Relaxed structures from a DFT study of these cases:
- the reaction O-H* + Si(nPr)(OMe)3 → O-Si(nPr)(OMe)2* + MeOH (Si(nPr)(OMe)3 = trimethoxy(propyl)silane) on amorphous TiO2 with 4.1 OH per nm²
- the reaction Si(nPr)(OMe)3 → Si(nPr)(OMe)2* + OMe* (Si(nPr)(OMe)3 = trimethoxy(propyl)silane) on amorphous TiO2 with 4.1 OH per nm²
- trimethoxy(propyl)silane adsorbed on amorphous TiO2 with 4.1 OH per nm²

They can include metastable forms and reference structures, such as a clean host or a free molecule. Learned potentials proposed many of the starting structures, and made any amorphous part.

A slab (C6H22O78SiTi36), relaxed in r2SCAN+rVV10 with the first 47 atoms held:
143
Lattice="13 0 0 -6.5 11.2583 0 0 0 35" pbc="T T F"
O 7.145 3.862 6
O -3.152 5.491 6.403
O 4.19 3.112 6.476
O 3.922 0.177 6.751
Ti 8.773 4.061 6.781
O -2.293 8.465 6.923
O 9.6 2.466 7.042
Ti 5.65 3.967 7.07
Ti -2.344 6.75 7.476
Ti 3.905 1.723 7.724
O 5.365 5.664 7.66
Ti -2.189 10.043 7.885
O -0.652 6.258 7.987
Ti 9.406 1.253 8.396
O 8.118 4.448 8.43
O 4.618 8.38 8.356
O 4.009 11.092 8.418
O 5.609 2.754 8.466
O 7.615 0.843 8.588
O 2.293 1.978 8.579
O -0.467 9.516 8.633
O -3.709 9.711 8.83
Ti 5.281 6.845 9.042
O 4.681 0.531 9.054
O -3.212 6.684 9.059
O 7.301 7.459 9.077
O 1.489 4.777 9.332
O 6.505 10.214 9.358
Ti 4.756 9.804 9.48
Ti 6.247 1.338 9.596
Ti 8.244 5.801 9.605
Ti 0.102 5.889 9.558
Ti -5.104 9.102 9.731
O 9.808 2.031 9.946
O 3.756 6.204 9.909
Ti 1.299 1.832 10.098
Ti 0.307 9.35 10.187
O 2.165 9.78 10.227
O -0.526 1.768 10.281
O 6.402 5.481 10.282
O 0.693 7.411 10.531
Ti 2.87 4.807 10.566
O -1.097 5.112 10.661
O 4.293 3.589 10.766
O 5.373 8.192 10.752
O -0.17 11.157 10.923
O 1.778 0.325 10.963
O 6.77 2.569 11.088
O 8.893 5.025 11.15
Ti 10.988 1.43 11.2
O 1.81 3.079 11.347
O -1.403 8.985 11.271
O 4.388 10.725 11.279
Ti 5.804 4.261 11.446
O -4.414 8.786 11.438
Ti -2.461 4.961 11.832
Ti 2.669 10.122 11.942
O 10.7 3.066 12.145
O 1.98 5.522 12.095
O 8.781 0.704 12.153
Ti 1.524 7.303 12.256
O 3.135 8.139 12.349
Ti -2.85 8.586 12.332
O 4.685 5.604 12.363
Ti 5.073 7.521 12.366
O 0.941 9.302 12.389
O -2.505 6.77 12.51
Ti 2.141 0.073 12.735
Ti 7.427 1.774 12.663
Ti -0.745 10.299 12.708
O -2.717 10.591 12.787
O 6.784 7.02 13.009
O 11.915 1.202 13.097
Ti 1.883 3.373 13.213
O 6.29 3.905 13.334
O 6.275 0.67 13.51
O 5.425 9.022 13.466
O 2.161 1.637 13.61
O 0.392 6.772 13.729
O -5.598 10.363 13.651
O -2.209 4.776 13.788
Ti -1.449 3.031 13.867
O 0.275 3.717 13.942
H 0.299 5.81 13.862
O -1.138 9.035 13.944
Ti 7.291 8.406 14.026
Ti 5.363 10.834 13.959
O 8.339 2.581 14.101
O -3.826 8.206 14.059
O 3.476 10.58 14.117
O 3.24 4.037 14.238
Ti 4.76 4.971 14.187
Ti -3 6.456 14.411
O 4.354 6.715 14.651
H 7.107 0.394 14.947
Ti 7.447 4.147 15.034
O 8.465 5.602 14.982
O 1.395 8.957 15.086
Ti -0.142 7.918 15.297
O 10.781 2.463 15.364
O 7.797 0.379 15.646
O -1.816 6.954 15.579
O 5.848 4.684 15.691
O 6.693 8.173 15.722
Ti 2.619 10.068 15.716
O 5.788 11.154 15.708
Ti 9.056 1.887 15.767
Ti 4.982 7.587 16.132
H 5.009 0.945 16.175
H -1.537 9.902 16.196
H 6.277 10.446 16.152
H 0.987 4.789 16.427
O 3.925 8.991 16.45
O 8.149 3.201 16.523
O 0.599 6.797 16.504
O -0.822 9.427 16.637
H 10.832 0.419 16.742
O 9.859 0.441 16.826
H 3.34 2.649 16.801
H -0.654 5.232 16.971
C 0.407 5.509 17.015
C 4.679 0.993 17.221
H 3.864 0.265 17.329
H 4.923 3.13 17.413
C 4.131 2.385 17.506
H 5.31 5.677 17.489
O 4.933 6.56 17.622
O 1.487 9.788 17.76
H 6.689 1.297 17.96
Si -0.12 10.12 17.994
C 5.85 0.622 18.149
H 0.756 5.464 18.051
H 3.725 2.441 18.518
H -1.28 7.462 18.604
H 2.77 8.495 18.734
C 2.352 9.489 18.88
H 3.152 10.226 18.893
H 5.549 0.773 19.191
O -0.652 9.322 19.301
H 0.321 7.48 19.376
C -0.688 7.899 19.412
H 1.787 9.53 19.811
H -1.144 7.655 20.37

A slab (C5H18O77SiTi36), relaxed in r2SCAN+rVV10 with the first 47 atoms held:
137
Lattice="13 0 0 -6.5 11.2583 0 0 0 35" pbc="T T F"
O 7.145 3.862 6
O -3.152 5.491 6.403
O 4.19 3.112 6.476
O 3.922 0.177 6.751
Ti 8.773 4.061 6.781
O -2.293 8.465 6.923
O 9.6 2.466 7.042
Ti 5.65 3.967 7.07
Ti -2.344 6.75 7.476
Ti 3.905 1.723 7.724
O 5.365 5.664 7.66
Ti -2.189 10.043 7.885
O -0.652 6.258 7.987
Ti 9.406 1.253 8.396
O 8.118 4.448 8.43
O 4.618 8.38 8.356
O 4.009 11.092 8.418
O 5.609 2.754 8.466
O 7.615 0.843 8.588
O 2.293 1.978 8.579
O -0.467 9.516 8.633
O -3.709 9.711 8.83
Ti 5.281 6.845 9.042
O 4.681 0.531 9.054
O -3.212 6.684 9.059
O 7.301 7.459 9.077
O 1.489 4.777 9.332
O 6.505 10.214 9.358
Ti 4.756 9.804 9.48
Ti 6.247 1.338 9.596
Ti 8.244 5.801 9.605
Ti 0.102 5.889 9.558
Ti -5.104 9.102 9.731
O 9.808 2.031 9.946
O 3.756 6.204 9.909
Ti 1.299 1.832 10.098
Ti 0.307 9.35 10.187
O 2.165 9.78 10.227
O -0.526 1.768 10.281
O 6.402 5.481 10.282
O 0.693 7.411 10.531
Ti 2.87 4.807 10.566
O -1.097 5.112 10.661
O 4.293 3.589 10.766
O 5.373 8.192 10.752
O -0.17 11.157 10.923
O 1.778 0.325 10.963
O 6.772 2.568 11.081
O 8.883 5.03 11.149
Ti 10.995 1.428 11.21
O -1.399 8.978 11.241
O 1.812 3.079 11.344
O 4.381 10.721 11.278
Ti 5.81 4.261 11.448
O -4.414 8.761 11.475
Ti -2.466 4.939 11.818
Ti 2.662 10.146 11.97
O 8.75 0.732 12.148
O 10.666 3.061 12.134
O 1.958 5.514 12.097
Ti 1.494 7.294 12.294
Ti 5.045 7.481 12.346
Ti -2.798 8.581 12.33
O 4.694 5.572 12.396
O 3.114 8.097 12.354
O 0.911 9.344 12.414
O -2.466 6.762 12.504
Ti -0.742 10.443 12.613
Ti 2.166 0.13 12.722
Ti 7.454 1.857 12.694
O -2.681 10.648 12.705
O 6.869 6.973 12.817
O 11.888 1.236 13.083
Ti 1.87 3.429 13.216
O 6.358 3.887 13.326
O 6.259 0.741 13.48
O 5.473 8.87 13.506
O -5.591 10.342 13.503
O 2.157 1.681 13.611
Ti 7.378 8.37 13.74
O -2.245 4.739 13.761
Ti -1.444 2.973 13.863
O 0.252 3.72 13.927
O 0.478 6.855 13.859
O -1.239 9.111 13.902
O 3.395 10.401 13.933
Ti 5.403 10.768 13.91
H 0.229 5.919 13.954
O -3.771 8.17 14.071
O 8.39 2.572 14.159
O 3.235 4.088 14.24
Ti 4.81 4.936 14.233
Ti -2.951 6.386 14.399
O 4.59 6.686 14.736
H 7.08 0.378 15.047
O 8.497 5.585 15.019
Ti 7.505 4.097 15.088
Ti -0.409 8.234 15.239
O 1.294 8.936 15.25
O 10.799 2.458 15.395
O -1.662 6.799 15.52
O 5.572 10.934 15.543
O 7.856 0.345 15.632
O 6.953 8.052 15.616
Ti 2.656 10.043 15.566
H -3.073 10.244 15.569
O 5.861 4.495 15.728
Ti 9.111 1.852 15.827
H 2.78 0.59 15.998
Ti 5.019 7.657 16.253
C -3.559 10.831 16.351
O 3.708 8.819 16.468
H 10.868 0.229 16.61
O 8.22 3.183 16.577
O -4.836 10.292 16.686
O 9.893 0.307 16.764
O -0.869 9 16.834
Si 7.653 8.795 16.933
H -3.304 7.51 17.062
H 5.182 5.503 17.191
H -2.906 10.853 17.226
H -1.581 8.629 17.363
H 7.778 5.882 17.523
O 4.869 6.377 17.497
O 6.196 8.822 17.716
C -4.111 7.718 17.776
H -2.855 5.243 17.974
C 8.343 6.387 18.311
H -3.649 8.29 18.593
H 5.275 10.441 18.593
C 9.458 5.47 18.793
C 5.757 9.509 18.887
H 7.628 6.579 19.117
H 9.061 4.526 19.166
H 5.045 8.87 19.405
H 6.607 9.718 19.538
H -2.965 5.941 19.594

A slab (C5H18O77SiTi36), relaxed in r2SCAN+rVV10 with the first 47 atoms held:
137
Lattice="13 0 0 -6.5 11.2583 0 0 0 35" pbc="T T F"
O 7.145 3.862 6
O -3.152 5.491 6.403
O 4.19 3.112 6.476
O 3.922 0.177 6.751
Ti 8.773 4.061 6.781
O -2.293 8.465 6.923
O 9.6 2.466 7.042
Ti 5.65 3.967 7.07
Ti -2.344 6.75 7.476
Ti 3.905 1.723 7.724
O 5.365 5.664 7.66
Ti -2.189 10.043 7.885
O -0.652 6.258 7.987
Ti 9.406 1.253 8.396
O 8.118 4.448 8.43
O 4.618 8.38 8.356
O 4.009 11.092 8.418
O 5.609 2.754 8.466
O 7.615 0.843 8.588
O 2.293 1.978 8.579
O -0.467 9.516 8.633
O -3.709 9.711 8.83
Ti 5.281 6.845 9.042
O 4.681 0.531 9.054
O -3.212 6.684 9.059
O 7.301 7.459 9.077
O 1.489 4.777 9.332
O 6.505 10.214 9.358
Ti 4.756 9.804 9.48
Ti 6.247 1.338 9.596
Ti 8.244 5.801 9.605
Ti 0.102 5.889 9.558
Ti -5.104 9.102 9.731
O 9.808 2.031 9.946
O 3.756 6.204 9.909
Ti 1.299 1.832 10.098
Ti 0.307 9.35 10.187
O 2.165 9.78 10.227
O -0.526 1.768 10.281
O 6.402 5.481 10.282
O 0.693 7.411 10.531
Ti 2.87 4.807 10.566
O -1.097 5.112 10.661
O 4.293 3.589 10.766
O 5.373 8.192 10.752
O -0.17 11.157 10.923
O 1.778 0.325 10.963
O 6.774 2.564 11.082
O 8.885 5.022 11.143
Ti 10.994 1.423 11.21
O -1.41 8.982 11.195
O 1.81 3.079 11.34
O 4.385 10.712 11.288
Ti 5.812 4.259 11.445
O -4.426 8.774 11.494
Ti -2.464 4.932 11.817
Ti 2.659 10.132 11.972
O 8.756 0.729 12.147
O 10.668 3.057 12.137
O 1.959 5.507 12.102
Ti 1.487 7.29 12.303
Ti -2.77 8.57 12.312
O 4.697 5.573 12.393
Ti 5.04 7.479 12.351
O 3.116 8.103 12.363
O 0.911 9.352 12.417
O -2.466 6.751 12.49
Ti -0.748 10.46 12.597
Ti 2.166 0.128 12.713
Ti 7.464 1.852 12.692
O -2.674 10.667 12.691
O 6.872 6.986 12.786
O 11.868 1.222 13.087
Ti 1.87 3.43 13.212
O 6.361 3.888 13.325
O 6.263 0.74 13.482
O -5.618 10.349 13.475
O 2.158 1.678 13.599
O 5.464 8.841 13.572
Ti 7.418 8.388 13.682
O -2.226 4.742 13.765
O -1.26 9.053 13.79
Ti -1.443 2.966 13.866
O 0.257 3.695 13.937
O 0.49 6.917 13.857
Ti 5.373 10.751 13.906
H 0.273 5.983 14.012
O 3.355 10.383 13.963
O -3.757 8.155 14.058
O 8.402 2.578 14.151
O 3.236 4.079 14.241
Ti 4.812 4.923 14.23
Ti -2.937 6.386 14.401
O 4.587 6.67 14.729
O 8.51 5.582 15.01
H 7.045 0.41 15.082
Ti 7.51 4.099 15.08
Ti -0.558 8.36 15.3
O 10.808 2.454 15.404
O -1.668 6.829 15.545
O 1.174 8.956 15.462
O 5.612 10.95 15.53
H 2.965 0.072 15.642
O 7.839 0.375 15.642
O 7.035 8.064 15.587
Ti 2.601 10.04 15.6
O 5.865 4.493 15.726
Ti 9.114 1.854 15.821
H 1.21 0.099 15.999
Ti 5.082 7.743 16.148
O 3.731 8.853 16.433
C -4.3 11.154 16.4
H 10.857 0.196 16.63
O 8.225 3.184 16.568
O -1.319 9.365 16.584
H -2.277 9.434 16.742
O 9.882 0.289 16.757
O -4.183 9.793 16.837
Si 7.783 8.556 16.987
H 5.29 5.606 17.114
H 2.401 0.547 17.251
H -3.354 7.063 17.311
O 5.039 6.497 17.433
H 7.62 5.519 17.584
O 6.313 8.922 17.668
C 8.771 7.315 17.924
H 9.878 4.812 18.374
C 8.097 6.034 18.419
H -3.806 7.865 18.776
C 5.966 9.097 19.042
C 9.093 5.093 19.08
H 7.29 6.281 19.116
H 5.184 9.853 19.093
H 8.607 4.177 19.418
H 5.592 8.153 19.44
H 6.834 9.429 19.614
H 9.57 5.568 19.941

A slab (C6H22O78SiTi36), relaxed in r2SCAN+rVV10 with the first 47 atoms held:
143
Lattice="13 0 0 -6.5 11.2583 0 0 0 35" pbc="T T F"
O 7.145 3.862 6
O -3.152 5.491 6.403
O 4.19 3.112 6.476
O 3.922 0.177 6.751
Ti 8.773 4.061 6.781
O -2.293 8.465 6.923
O 9.6 2.466 7.042
Ti 5.65 3.967 7.07
Ti -2.344 6.75 7.476
Ti 3.905 1.723 7.724
O 5.365 5.664 7.66
Ti -2.189 10.043 7.885
O -0.652 6.258 7.987
Ti 9.406 1.253 8.396
O 8.118 4.448 8.43
O 4.618 8.38 8.356
O 4.009 11.092 8.418
O 5.609 2.754 8.466
O 7.615 0.843 8.588
O 2.293 1.978 8.579
O -0.467 9.516 8.633
O -3.709 9.711 8.83
Ti 5.281 6.845 9.042
O 4.681 0.531 9.054
O -3.212 6.684 9.059
O 7.301 7.459 9.077
O 1.489 4.777 9.332
O 6.505 10.214 9.358
Ti 4.756 9.804 9.48
Ti 6.247 1.338 9.596
Ti 8.244 5.801 9.605
Ti 0.102 5.889 9.558
Ti -5.104 9.102 9.731
O 9.808 2.031 9.946
O 3.756 6.204 9.909
Ti 1.299 1.832 10.098
Ti 0.307 9.35 10.187
O 2.165 9.78 10.227
O -0.526 1.768 10.281
O 6.402 5.481 10.282
O 0.693 7.411 10.531
Ti 2.87 4.807 10.566
O -1.097 5.112 10.661
O 4.293 3.589 10.766
O 5.373 8.192 10.752
O -0.17 11.157 10.923
O 1.778 0.325 10.963
O 6.785 2.565 11.073
Ti 10.988 1.425 11.204
O 8.905 5.036 11.153
O -1.404 8.993 11.235
O 1.806 3.082 11.34
O 4.383 10.726 11.275
Ti 5.811 4.256 11.44
O -4.389 8.779 11.438
Ti -2.451 4.955 11.841
Ti 2.665 10.116 11.962
O 1.957 5.513 12.103
O 8.773 0.723 12.166
O 10.704 3.061 12.153
Ti 1.494 7.29 12.307
Ti -2.818 8.58 12.33
O 4.688 5.584 12.358
Ti 5.063 7.503 12.358
O 3.115 8.134 12.362
O 0.923 9.371 12.427
O -2.454 6.766 12.53
Ti -0.761 10.447 12.591
Ti 2.131 0.075 12.735
Ti 7.472 1.85 12.681
O -2.698 10.643 12.724
O 6.791 6.982 12.976
O 11.883 1.18 13.111
Ti 1.864 3.39 13.202
O 6.353 3.895 13.312
O 6.266 0.742 13.465
O 5.437 8.966 13.473
O 2.133 1.641 13.59
O -5.61 10.341 13.63
O -2.209 4.759 13.801
O -1.221 9.082 13.841
Ti -1.459 3 13.89
O 0.493 6.937 13.854
O 0.26 3.666 13.961
H 0.274 6.006 14.023
Ti 7.306 8.352 14.007
O 3.447 10.463 14.041
Ti 5.39 10.788 13.952
O 8.395 2.605 14.135
O -3.793 8.174 14.07
O 3.281 3.997 14.18
Ti 4.789 4.95 14.178
Ti -2.925 6.445 14.442
O 4.345 6.669 14.662
H 7.09 0.383 14.977
O 8.535 5.608 15.024
Ti 7.498 4.153 15.058
H 4.56 1.851 15.168
Ti -0.527 8.413 15.341
O 10.787 2.426 15.404
O 1.274 8.897 15.51
O 7.843 0.359 15.596
O -1.655 6.902 15.587
O 5.871 4.635 15.681
O 6.706 8.036 15.67
Ti 2.647 10.03 15.658
O 5.768 11.078 15.671
Ti 9.068 1.867 15.808
H 0.707 1.908 16.137
Ti 4.984 7.56 16.131
C 4.552 1.534 16.212
H 6.538 10.758 16.209
O 3.577 0.492 16.364
H 2.447 3.681 16.37
O 3.91 8.962 16.444
H -1.924 10.222 16.423
H 5.534 1.148 16.494
O 8.162 3.192 16.546
O -1.226 9.547 16.543
O 9.815 0.326 16.822
H 10.787 0.274 16.844
H 4.327 2.4 16.84
H 0.878 4.211 16.91
C 1.174 2.096 17.109
H -3.981 8.81 17.06
C 1.705 3.537 17.159
O -5.081 10.573 17.237
Si 2.323 0.684 17.427
H 5.371 5.646 17.481
O 4.979 6.523 17.605
H 0.366 1.981 17.844
C -4.618 9.325 17.783
H 7.518 8.704 18.001
C 2.297 3.95 18.501
H 2.595 4.999 18.487
H -4.06 9.504 18.704
H -1.822 10.888 18.743
H 3.177 3.356 18.756
O 2.926 0.764 18.934
H 1.575 3.81 19.309
C 4.232 0.407 19.37
H 4.884 1.285 19.357
H 4.161 0.04 20.394
